Relaxed crystal structures

ThC (Fm-3m), relaxed in PBEsol:
{"group": "Fm-3m", "cell": {"a": 5.294}, "sites": [["Th", "4a", 0, 0, 0], ["C", "4b", 0.5, 0.5, 0.5]]}

ThB (Cmcm), relaxed in r2SCAN:
{"group": "Cmcm", "cell": {"a": 3.69, "b": 13.738, "c": 3.262}, "sites": [["Th", "4c", 0, 0.1213, 0.25], ["B", "4c", 0, 0.4744, 0.25]]}

ThB (Pnma), no spin, relaxed in r2SCAN:
{"group": "Pnma", "cell": {"a": 7.04, "b": 3.238, "c": 6.909}, "sites": [["Th", "4c", 0.1777, 0.25, 0.178], ["B", "4c", 0.0089, 0.25, 0.5422]]}

Th2C3 (I-43d), relaxed in r2SCAN:
{"group": "I-43d", "cell": {"a": 8.571}, "sites": [["Th", "16c", 0.0472, 0.0472, 0.0472], ["C", "24d", 0.2927, 0, 0.25]]}

Th4C5 (I-42d), relaxed in r2SCAN:
{"group": "I-42d", "cell": {"a": 8.587, "c": 8.251}, "sites": [["Th", "16e", 0.0448, 0.2962, 0.9249], ["C", "4a", 0, 0, 0], ["C", "8d", 0.2896, 0.25, 0.125], ["C", "8d", 0.4577, 0.25, 0.125]]}

ThC (P-62m), relaxed in r2SCAN:
{"group": "P-62m", "cell": {"a": 6.953, "c": 5.319}, "sites": [["Th", "3f", 0.3132, 0, 0], ["Th", "3g", 0.6466, 0, 0.5], ["C", "2e", 0, 0, 0.3491], ["C", "4h", "1/3", "2/3", 0.1602]]}

KF (Cmcm), no spin, relaxed in r2SCAN:
{"group": "Cmcm", "cell": {"a": 3.367, "b": 10.022, "c": 4.125}, "sites": [["K", "4c", 0, 0.1193, 0.25], ["F", "4c", 0, 0.3802, 0.25]]}

Th2BC (Cmcm), relaxed in r2SCAN:
{"group": "Cmcm", "cell": {"a": 3.896, "b": 21.78, "c": 3.598}, "sites": [["Th", "4c", 0, 0.0713, 0.25], ["Th", "4c", 0, 0.3081, 0.25], ["B", "4c", 0, 0.479, 0.25], ["C", "4c", 0, 0.1925, 0.25]]}

ThC (P63/mmc), relaxed in r2SCAN:
{"group": "P6_3/mmc", "cell": {"a": 3.766, "c": 18.775}, "sites": [["Th", "2b", 0, 0, 0.25], ["Th", "4f", "1/3", "2/3", 0.0831], ["C", "2a", 0, 0, 0], ["C", "4f", "1/3", "2/3", 0.8353]]}
